Relaxed structures: P-6m2 GaSe(0001) on F-43m ZnS(111)A

4 cells of GaSe(0001) on 4 of ZnS(111)A, with [11-20] along [10-1]; the film is strained by +1.0% and +1.0% in the plane and −0.5% along its normal. The learned potential PET-MAD placed the film on the substrate, for up to three pairs of terminations. DFT then relaxed up to 6 Å on each side of the interface, with the rest of the substrate held and the rest of the film rigid, and the same atoms of each slab alone.

The interface (32 Ga, 32 S, 32 Se and 32 Zn atoms), relaxed in r2SCAN+rVV10:
128
Lattice="7.595 0 0 -3.7975 6.5775 0 0 0 69.12" pbc="T T F"
S 1.9 1.062 6.861
S -0.032 4.409 6.864
S 3.834 4.409 6.862
Zn -1.897 5.488 7.736
Zn 0.385 2.419 7.795
Zn 3.415 2.419 7.793
Zn 1.9 5.043 7.794
S -0.017 2.185 10.059
S 3.81 2.186 10.058
S -1.898 5.483 10.081
S 1.898 5.5 10.058
Zn -1.901 3.311 10.838
Zn 1.896 3.291 10.85
Zn -3.78 6.568 10.838
Zn -0.018 6.57 10.837
S 0 0 13.167
S 3.798 0 13.167
S -1.899 3.289 13.167
S 1.899 3.289 13.167
Zn 1.899 1.096 13.942
Zn 5.696 1.096 13.942
Zn 0 4.385 13.942
Zn 3.797 4.385 13.942
S 1.899 1.096 16.267
S 5.696 1.096 16.267
S 0 4.385 16.267
S 3.797 4.385 16.267
Zn 0 2.192 17.042
Zn 3.797 2.192 17.042
Zn -1.899 5.481 17.042
Zn 1.899 5.481 17.042
S 0 2.192 19.368
S 3.797 2.192 19.368
S -1.899 5.481 19.368
S 1.899 5.481 19.368
Zn 0 0 20.143
Zn 3.798 0 20.143
Zn -1.899 3.289 20.143
Zn 1.899 3.289 20.143
S 0 0 22.468
S 3.798 0 22.468
S -1.899 3.289 22.468
S 1.899 3.289 22.468
Zn 1.899 1.096 23.244
Zn 5.696 1.096 23.244
Zn 0 4.385 23.244
Zn 3.797 4.385 23.244
S 1.903 1.095 25.527
S 5.701 1.021 25.582
S 0.068 4.421 25.583
S 3.738 4.421 25.582
Zn -0.008 2.199 26.226
Zn 3.815 2.199 26.225
Zn -1.894 5.466 26.225
Zn 1.904 5.48 26.701
S 0.005 2.194 28.531
S 3.81 2.194 28.529
S -1.89 5.476 28.53
Zn -1.89 3.288 28.784
S 1.907 5.481 29.17
Zn 0.225 0.124 29.636
Zn 3.592 0.123 29.635
Zn 1.909 3.041 29.635
S 1.91 1.097 31.032
Se -1.864 3.284 33.578
Se 1.933 3.322 33.628
Se 0.066 6.554 33.627
Se 3.798 6.553 33.629
Ga 0.035 2.187 34.732
Ga 3.83 2.187 34.732
Ga -1.865 5.477 34.732
Ga 1.932 5.477 34.811
Ga 0.033 2.188 37.176
Ga 3.834 2.188 37.177
Ga -1.863 5.474 37.177
Ga 1.933 5.476 37.213
Se -1.864 3.284 38.323
Se 1.934 3.284 38.323
Se -3.763 6.572 38.323
Se 0.035 6.572 38.323
Se 1.933 1.09 41.578
Se 5.731 1.09 41.578
Se 0.034 4.378 41.578
Se 3.832 4.378 41.578
Ga -1.864 3.282 42.721
Ga 1.933 3.282 42.721
Ga -3.763 6.571 42.721
Ga 0.034 6.571 42.721
Ga -1.863 3.281 45.155
Ga 1.935 3.281 45.155
Ga -3.761 6.57 45.155
Ga 0.036 6.57 45.155
Se 1.935 1.089 46.297
Se 5.732 1.089 46.297
Se 0.036 4.377 46.297
Se 3.834 4.377 46.297
Se -1.865 3.284 49.549
Se 1.932 3.284 49.549
Se -3.764 6.572 49.549
Se 0.033 6.572 49.549
Ga 0.033 2.187 50.691
Ga 3.831 2.187 50.691
Ga -1.865 5.476 50.691
Ga 1.932 5.476 50.691
Ga 0.035 2.187 53.124
Ga 3.832 2.187 53.124
Ga -1.864 5.476 53.124
Ga 1.934 5.476 53.124
Se -1.864 3.284 54.266
Se 1.934 3.284 54.266
Se -3.763 6.572 54.266
Se 0.035 6.572 54.266
Se 1.933 1.09 57.52
Se 5.731 1.09 57.52
Se 0.034 4.378 57.52
Se 3.832 4.378 57.52
Ga -1.863 3.282 58.665
Ga 1.934 3.282 58.665
Ga -3.762 6.571 58.665
Ga 0.035 6.571 58.665
Ga -1.867 3.285 61.108
Ga 1.931 3.285 61.108
Ga -3.766 6.574 61.108
Ga 0.032 6.574 61.108
Se 1.932 1.093 62.254
Se 5.729 1.093 62.254
Se 0.033 4.382 62.254
Se 3.83 4.382 62.254

The strained slab of P-6m2 GaSe(0001) alone (32 Ga and 32 Se atoms), relaxed in r2SCAN+rVV10:
64
Lattice="7.595 0 0 -3.7975 6.5775 0 0 0 43.2" pbc="T T F"
Se -1.862 3.283 7.27
Se 1.936 3.284 7.269
Se -3.76 6.573 7.269
Se 0.038 6.572 7.269
Ga 0.036 2.187 8.414
Ga 3.833 2.187 8.414
Ga -1.863 5.476 8.414
Ga 1.936 5.476 8.414
Ga 0.038 2.184 10.856
Ga 3.836 2.184 10.856
Ga -1.86 5.473 10.856
Ga 1.938 5.473 10.856
Se -1.861 3.281 12
Se 1.937 3.281 12
Se -3.76 6.57 12
Se 0.038 6.57 12
Se 1.936 1.087 15.255
Se 5.734 1.087 15.255
Se 0.037 4.376 15.255
Se 3.835 4.376 15.255
Ga -1.861 3.28 16.398
Ga 1.936 3.28 16.398
Ga -3.76 6.569 16.398
Ga 0.037 6.569 16.398
Ga -1.86 3.279 18.832
Ga 1.938 3.279 18.832
Ga -3.758 6.568 18.832
Ga 0.039 6.568 18.832
Se 1.938 1.086 19.974
Se 5.735 1.086 19.974
Se 0.039 4.375 19.974
Se 3.837 4.375 19.974
Se -1.862 3.281 23.226
Se 1.935 3.281 23.226
Se -3.761 6.57 23.226
Se 0.036 6.57 23.226
Ga 0.036 2.185 24.369
Ga 3.834 2.185 24.369
Ga -1.862 5.474 24.369
Ga 1.935 5.474 24.369
Ga 0.038 2.185 26.802
Ga 3.835 2.185 26.802
Ga -1.861 5.474 26.802
Ga 1.936 5.474 26.802
Se -1.861 3.281 27.943
Se 1.937 3.281 27.943
Se -3.76 6.57 27.943
Se 0.038 6.57 27.943
Se 1.936 1.087 31.197
Se 5.734 1.087 31.197
Se 0.037 4.376 31.197
Se 3.835 4.376 31.197
Ga -1.86 3.28 32.342
Ga 1.937 3.28 32.342
Ga -3.759 6.568 32.342
Ga 0.038 6.568 32.342
Ga -1.864 3.283 34.785
Ga 1.934 3.283 34.785
Ga -3.763 6.572 34.785
Ga 0.035 6.572 34.785
Se 1.935 1.091 35.931
Se 5.732 1.091 35.931
Se 0.036 4.38 35.931
Se 3.833 4.38 35.931

The interface (32 Ga, 32 S, 32 Se and 32 Zn atoms), relaxed in r2SCAN+rVV10:
128
Lattice="7.595 0 0 -3.7975 6.5775 0 0 0 69.12" pbc="T T F"
S 1.9 1.062 6.788
S -0.032 4.409 6.79
S 3.834 4.409 6.789
Zn 0.385 2.419 7.722
Zn 3.415 2.419 7.72
Zn 1.9 5.043 7.72
Zn -1.897 5.488 7.663
S -0.017 2.185 9.986
S 3.81 2.186 9.984
S -1.898 5.483 10.008
S 1.898 5.5 9.984
Zn -1.901 3.311 10.764
Zn 1.896 3.291 10.776
Zn -3.78 6.568 10.765
Zn -0.018 6.57 10.764
S 0 0 13.093
S 3.798 0 13.093
S -1.899 3.289 13.093
S 1.899 3.289 13.093
Zn 1.899 1.096 13.868
Zn 5.696 1.096 13.868
Zn 0 4.385 13.868
Zn 3.797 4.385 13.868
S 1.899 1.096 16.194
S 5.696 1.096 16.194
S 0 4.385 16.194
S 3.797 4.385 16.194
Zn 0 2.192 16.969
Zn 3.797 2.192 16.969
Zn -1.899 5.481 16.969
Zn 1.899 5.481 16.969
S 0 2.192 19.294
S 3.797 2.192 19.294
S -1.899 5.481 19.294
S 1.899 5.481 19.294
Zn 0 0 20.069
Zn 3.798 0 20.069
Zn -1.899 3.289 20.069
Zn 1.899 3.289 20.069
S 0 0 22.395
S 3.798 0 22.395
S -1.899 3.289 22.395
S 1.899 3.289 22.395
Zn 1.899 1.096 23.17
Zn 5.696 1.096 23.17
Zn 0 4.385 23.17
Zn 3.797 4.385 23.17
S 1.96 1.123 25.509
S 5.629 1.123 25.507
S 3.795 4.3 25.507
S -0.004 4.374 25.454
Zn -0.003 2.166 26.149
Zn 1.909 5.478 26.145
Zn -1.915 5.478 26.151
Zn 3.795 2.181 26.624
S 1.895 5.463 28.449
S -0.007 2.166 28.454
S -1.911 5.466 28.458
Zn 3.787 6.556 28.71
S 3.794 2.175 29.091
Zn -1.682 3.396 29.561
Zn 1.678 3.392 29.553
Zn -0.005 6.308 29.554
S 0.006 4.368 30.956
Se 1.354 2.876 33.716
Se 5.136 2.906 33.668
Se -0.58 6.227 33.723
Se 3.234 6.193 33.683
Ga 5.135 0.723 34.832
Ga -0.555 4.006 34.806
Ga 3.244 3.996 34.83
Ga 1.326 0.71 34.87
Ga 1.327 0.707 37.285
Ga 5.135 0.713 37.268
Ga -0.566 3.998 37.252
Ga 3.236 4 37.267
Se 1.334 2.903 38.407
Se 5.131 2.903 38.407
Se -0.565 6.192 38.407
Se 3.232 6.192 38.407
Se 1.33 0.709 41.659
Se 5.128 0.709 41.659
Se -0.569 3.998 41.659
Se 3.229 3.998 41.659
Ga -0.568 1.805 42.801
Ga 3.229 1.805 42.801
Ga -2.467 5.094 42.801
Ga 1.33 5.094 42.801
Ga -0.568 1.806 45.234
Ga 3.23 1.806 45.234
Ga -2.466 5.095 45.234
Ga 1.331 5.095 45.234
Se 1.331 0.71 46.375
Se 5.129 0.71 46.375
Se -0.568 3.999 46.375
Se 3.23 3.999 46.375
Se 1.332 2.902 49.63
Se 5.129 2.902 49.63
Se -0.567 6.191 49.63
Se 3.231 6.191 49.63
Ga 1.332 0.709 50.773
Ga 5.13 0.709 50.773
Ga -0.567 3.998 50.773
Ga 3.231 3.998 50.773
Ga 1.334 0.71 53.207
Ga 5.131 0.71 53.207
Ga -0.565 3.999 53.207
Ga 3.232 3.999 53.207
Se 1.334 2.903 54.349
Se 5.131 2.903 54.349
Se -0.565 6.192 54.349
Se 3.232 6.192 54.349
Se 1.33 0.709 57.602
Se 5.128 0.709 57.602
Se -0.569 3.998 57.602
Se 3.229 3.998 57.602
Ga -0.568 1.806 58.746
Ga 3.23 1.806 58.746
Ga -2.467 5.095 58.746
Ga 1.331 5.095 58.746
Ga -0.572 1.805 61.189
Ga 3.226 1.805 61.189
Ga -2.471 5.094 61.189
Ga 1.327 5.094 61.189
Se 1.327 0.71 62.334
Se 5.124 0.71 62.334
Se -0.572 3.999 62.334
Se 3.226 3.999 62.334

The strained slab of P-6m2 GaSe(0001) alone (32 Ga and 32 Se atoms), relaxed in r2SCAN+rVV10:
64
Lattice="7.595 0 0 -3.7975 6.5775 0 0 0 43.2" pbc="T T F"
Se 1.331 2.893 7.272
Se 5.128 2.894 7.273
Se -0.569 6.183 7.272
Se 3.229 6.183 7.272
Ga 1.329 0.701 8.416
Ga 5.127 0.701 8.417
Ga -0.569 3.99 8.417
Ga 3.228 3.99 8.417
Ga 1.329 0.702 10.858
Ga 5.126 0.702 10.858
Ga -0.57 3.991 10.858
Ga 3.227 3.991 10.858
Se 1.329 2.895 12.001
Se 5.127 2.895 12.001
Se -0.57 6.184 12.001
Se 3.228 6.184 12.001
Se 1.326 0.702 15.253
Se 5.123 0.702 15.253
Se -0.573 3.99 15.253
Se 3.224 3.99 15.253
Ga -0.573 1.798 16.395
Ga 3.224 1.798 16.395
Ga -2.472 5.086 16.395
Ga 1.326 5.086 16.395
Ga -0.572 1.799 18.829
Ga 3.225 1.799 18.829
Ga -2.471 5.088 18.829
Ga 1.326 5.088 18.829
Se 1.326 0.703 19.97
Se 5.124 0.703 19.97
Se -0.572 3.991 19.97
Se 3.225 3.991 19.97
Se 1.327 2.894 23.224
Se 5.125 2.894 23.224
Se -0.571 6.183 23.224
Se 3.226 6.183 23.224
Ga 1.327 0.702 24.367
Ga 5.125 0.702 24.367
Ga -0.571 3.99 24.367
Ga 3.226 3.99 24.367
Ga 1.329 0.703 26.801
Ga 5.126 0.703 26.801
Ga -0.57 3.991 26.801
Ga 3.228 3.991 26.801
Se 1.329 2.895 27.944
Se 5.127 2.895 27.944
Se -0.57 6.184 27.944
Se 3.228 6.184 27.944
Se 1.326 0.702 31.196
Se 5.123 0.702 31.196
Se -0.573 3.99 31.196
Se 3.224 3.99 31.196
Ga -0.572 1.798 32.341
Ga 3.225 1.798 32.341
Ga -2.471 5.087 32.341
Ga 1.326 5.087 32.341
Ga -0.577 1.797 34.783
Ga 3.221 1.797 34.783
Ga -2.475 5.086 34.783
Ga 1.322 5.086 34.783
Se 1.322 0.702 35.928
Se 5.12 0.702 35.928
Se -0.576 3.991 35.928
Se 3.221 3.991 35.928
